Relaxed crystal structures

Sc5Cu2 (C2/c), relaxed in r2SCAN:
{"group": "C2/c", "cell": {"a": 15.011, "b": 6.188, "c": 6.237, "beta": 94.01}, "sites": [["Sc", "4e", 0, 0.0371, 0.25], ["Sc", "8f", 0.094, 0.3723, 0.9581], ["Sc", "8f", 0.2226, 0.0447, 0.2883], ["Cu", "8f", 0.1106, 0.2243, 0.5384]]}

Sc6Cu2In (Immm), relaxed in r2SCAN:
{"group": "Immm", "cell": {"a": 8.988, "b": 8.943, "c": 9.497}, "sites": [["Sc", "8l", 0, 0.2068, 0.1812], ["Sc", "8m", 0.2889, 0, 0.2345], ["Sc", "8n", 0.3122, 0.2883, 0], ["Cu", "4e", 0.1395, 0, 0], ["Cu", "4i", 0, 0, 0.3736], ["In", "2b", 0, 0.5, 0.5], ["In", "2d", 0.5, 0, 0.5]]}

Sc6Cu2Ga (Immm), relaxed in r2SCAN:
{"group": "Immm", "cell": {"a": 8.871, "b": 8.946, "c": 9.205}, "sites": [["Sc", "8l", 0, 0.2126, 0.1773], ["Sc", "8m", 0.2975, 0, 0.237], ["Sc", "8n", 0.3181, 0.2779, 0], ["Cu", "4e", 0.1405, 0, 0], ["Cu", "4i", 0, 0, 0.3712], ["Ga", "2b", 0, 0.5, 0.5], ["Ga", "2d", 0.5, 0, 0.5]]}

Sc4Pd3Cu (P4/mmm), relaxed in r2SCAN:
{"group": "P4/mmm", "cell": {"a": 3.291, "c": 13.032}, "sites": [["Sc", "2g", 0, 0, 0.126], ["Sc", "2g", 0, 0, 0.3782], ["Pd", "1c", 0.5, 0.5, 0], ["Pd", "2h", 0.5, 0.5, 0.2494], ["Cu", "1d", 0.5, 0.5, 0.5]]}

Sc4Co3Cu (P4/mmm), relaxed in r2SCAN:
{"group": "P4/mmm", "cell": {"a": 3.174, "c": 12.649}, "sites": [["Sc", "2g", 0, 0, 0.1226], ["Sc", "2g", 0, 0, 0.3669], ["Co", "1c", 0.5, 0.5, 0], ["Co", "2h", 0.5, 0.5, 0.2501], ["Cu", "1d", 0.5, 0.5, 0.5]]}

Sc8NiCu2 (C2/m), relaxed in r2SCAN:
{"group": "C2/m", "cell": {"a": 15.855, "b": 4.723, "c": 6.218, "beta": 108.36}, "sites": [["Sc", "4i", 0.0923, 0, 0.4451], ["Sc", "4i", 0.1669, 0, 0.9733], ["Sc", "4i", 0.3024, 0, 0.6875], ["Sc", "4i", 0.4696, 0, 0.2113], ["Ni", "2a", 0, 0, 0], ["Cu", "4i", 0.3175, 0, 0.2886]]}
